Relaxed surfaces of SrGaN (P4/nmm)

Miller indices refer to the conventional cell with roughly a = 3.8 Å, c = 7.8 Å. A slab's termination, or an adsorbate's site, needn't be the most stable one. Unless it was free, the lattice is the bulk crystal's, which may come from another functional.

A (001) slab (4 Ga, 4 N and 4 Sr atoms), relaxed in r2SCAN:
12
Lattice="3.8046 0 0 0 3.8046 0 0 0 28.4611" pbc="T T F"
Sr 2.853 2.853 7.701
N 0.951 0.951 7.914
Ga 0.951 0.951 9.75
Ga 2.853 2.853 10.981
N 2.853 2.853 12.822
Sr 0.951 0.951 13.018
Sr 2.853 2.853 15.443
N 0.951 0.951 15.639
Ga 0.951 0.951 17.48
Ga 2.853 2.853 18.711
N 2.853 2.853 20.547
Sr 0.951 0.951 20.76

A (001) slab with H added as an adsorbate (16 Ga, 1 H, 16 N and 16 Sr atoms), relaxed in r2SCAN with the first 24 atoms held:
49
Lattice="7.6091 0 0 0 7.6091 0 0 0 28.4611" pbc="T T F"
Sr 2.853 2.853 6.451
Sr 6.658 2.853 6.451
Sr 2.853 6.658 6.451
Sr 6.658 6.658 6.451
N 0.951 0.951 6.664
N 4.756 0.951 6.664
N 0.951 4.756 6.664
N 4.756 4.756 6.664
Ga 0.951 0.951 8.5
Ga 4.756 0.951 8.5
Ga 0.951 4.756 8.5
Ga 4.756 4.756 8.5
Ga 2.853 2.853 9.731
Ga 6.658 2.853 9.731
Ga 2.853 6.658 9.731
Ga 6.658 6.658 9.731
N 2.853 2.853 11.572
N 6.658 2.853 11.572
N 2.853 6.658 11.572
N 6.658 6.658 11.572
Sr 0.951 0.951 11.768
Sr 4.756 0.951 11.768
Sr 0.951 4.756 11.768
Sr 4.756 4.756 11.768
Sr 2.854 2.855 14.191
Sr 6.659 2.853 14.184
Sr 2.854 6.655 14.187
Sr 6.658 6.655 14.193
N 0.955 0.954 14.372
N 4.754 0.953 14.372
N 0.957 4.754 14.381
N 4.751 4.753 14.381
Ga 0.95 0.948 16.212
Ga 4.76 0.947 16.212
Ga 0.95 4.752 16.223
Ga 4.759 4.751 16.224
Ga 2.862 2.822 17.394
Ga 6.665 2.916 17.449
Ga 6.664 6.634 17.404
Ga 2.861 6.726 17.463
N 6.667 2.882 19.299
N 2.864 3.042 19.329
N 6.666 6.685 19.275
N 2.863 6.761 19.314
Sr 0.839 0.9 19.41
Sr 4.883 0.899 19.41
Sr 0.921 4.83 19.468
Sr 4.802 4.831 19.468
H 2.863 2.244 19.971

A (001) slab with H added as an adsorbate (16 Ga, 1 H, 16 N and 16 Sr atoms), relaxed in r2SCAN with the first 24 atoms held:
49
Lattice="7.6091 0 0 0 7.6091 0 0 0 28.4611" pbc="T T F"
Sr 2.853 2.853 6.451
Sr 6.658 2.853 6.451
Sr 2.853 6.658 6.451
Sr 6.658 6.658 6.451
N 0.951 0.951 6.664
N 4.756 0.951 6.664
N 0.951 4.756 6.664
N 4.756 4.756 6.664
Ga 0.951 0.951 8.5
Ga 4.756 0.951 8.5
Ga 0.951 4.756 8.5
Ga 4.756 4.756 8.5
Ga 2.853 2.853 9.731
Ga 6.658 2.853 9.731
Ga 2.853 6.658 9.731
Ga 6.658 6.658 9.731
N 2.853 2.853 11.572
N 6.658 2.853 11.572
N 2.853 6.658 11.572
N 6.658 6.658 11.572
Sr 0.951 0.951 11.768
Sr 4.756 0.951 11.768
Sr 0.951 4.756 11.768
Sr 4.756 4.756 11.768
Sr 2.853 2.853 14.199
Sr 6.658 2.853 14.189
Sr 2.853 6.658 14.189
Sr 6.658 6.658 14.18
N 0.954 0.954 14.378
N 4.753 0.954 14.378
N 0.954 4.753 14.378
N 4.753 4.753 14.378
Ga 0.929 0.929 16.219
Ga 4.778 0.929 16.219
Ga 0.929 4.778 16.219
Ga 4.778 4.778 16.219
Ga 2.853 2.853 17.409
Ga 6.658 6.658 17.41
Ga 6.658 2.853 17.454
Ga 2.853 6.658 17.454
N 2.853 2.853 19.315
N 6.658 2.853 19.302
N 2.853 6.658 19.302
N 6.658 6.658 19.273
Sr 0.892 0.892 19.443
Sr 4.815 0.892 19.443
Sr 0.892 4.815 19.443
Sr 4.815 4.815 19.443
H 2.853 2.853 20.337

A (001) slab (16 Ga, 16 N and 16 Sr atoms), relaxed in HSE06+D4 with the first 24 atoms held:
48
Lattice="7.6091 0 0 0 7.6091 0 0 0 28.4611" pbc="T T F"
Sr 2.853 2.853 6.451
Sr 6.658 2.853 6.451
Sr 2.853 6.658 6.451
Sr 6.658 6.658 6.451
N 0.951 0.951 6.664
N 4.756 0.951 6.664
N 0.951 4.756 6.664
N 4.756 4.756 6.664
Ga 0.951 0.951 8.5
Ga 4.756 0.951 8.5
Ga 0.951 4.756 8.5
Ga 4.756 4.756 8.5
Ga 2.853 2.853 9.731
Ga 6.658 2.853 9.731
Ga 2.853 6.658 9.731
Ga 6.658 6.658 9.731
N 2.853 2.853 11.572
N 6.658 2.853 11.572
N 2.853 6.658 11.572
N 6.658 6.658 11.572
Sr 0.951 0.951 11.768
Sr 4.756 0.951 11.768
Sr 0.951 4.756 11.768
Sr 4.756 4.756 11.768
Sr 2.853 2.853 14.144
Sr 6.658 2.853 14.144
Sr 2.853 6.658 14.144
Sr 6.658 6.658 14.144
N 0.951 0.951 14.344
N 4.756 0.951 14.344
N 0.951 4.756 14.344
N 4.756 4.756 14.344
Ga 0.951 0.951 16.173
Ga 4.756 0.951 16.173
Ga 0.951 4.756 16.173
Ga 4.756 4.756 16.173
Ga 2.853 2.853 17.434
Ga 6.658 2.853 17.434
Ga 2.853 6.658 17.434
Ga 6.658 6.658 17.434
N 2.853 2.853 19.263
N 6.658 2.853 19.263
N 2.853 6.658 19.263
N 6.658 6.658 19.263
Sr 0.951 0.951 19.471
Sr 4.756 0.951 19.471
Sr 0.951 4.756 19.471
Sr 4.756 4.756 19.471

A (001) slab with H added as an adsorbate (16 Ga, 1 H, 16 N and 16 Sr atoms), relaxed in HSE06+D4 with the first 24 atoms held:
49
Lattice="7.6091 0 0 0 7.6091 0 0 0 28.4611" pbc="T T F"
Sr 2.853 2.853 6.451
Sr 6.658 2.853 6.451
Sr 2.853 6.658 6.451
Sr 6.658 6.658 6.451
N 0.951 0.951 6.664
N 4.756 0.951 6.664
N 0.951 4.756 6.664
N 4.756 4.756 6.664
Ga 0.951 0.951 8.5
Ga 4.756 0.951 8.5
Ga 0.951 4.756 8.5
Ga 4.756 4.756 8.5
Ga 2.853 2.853 9.731
Ga 6.658 2.853 9.731
Ga 2.853 6.658 9.731
Ga 6.658 6.658 9.731
N 2.853 2.853 11.572
N 6.658 2.853 11.572
N 2.853 6.658 11.572
N 6.658 6.658 11.572
Sr 0.951 0.951 11.768
Sr 4.756 0.951 11.768
Sr 0.951 4.756 11.768
Sr 4.756 4.756 11.768
Sr 6.658 2.854 14.14
Sr 2.853 6.656 14.143
Sr 2.853 2.854 14.151
Sr 6.658 6.655 14.152
N 0.952 0.954 14.332
N 4.755 0.954 14.333
N 0.957 4.754 14.34
N 4.75 4.754 14.34
Ga 0.945 0.95 16.165
Ga 4.76 0.949 16.165
Ga 0.957 4.748 16.174
Ga 4.748 4.748 16.175
Ga 2.863 2.83 17.348
Ga 6.666 2.9 17.389
Ga 6.666 6.632 17.357
Ga 2.862 6.724 17.403
N 6.666 2.868 19.233
N 6.664 6.68 19.228
N 2.862 6.766 19.248
N 2.86 3.054 19.277
Sr 0.835 0.888 19.369
Sr 4.891 0.882 19.369
Sr 0.915 4.825 19.422
Sr 4.803 4.822 19.42
H 2.872 2.25 19.907
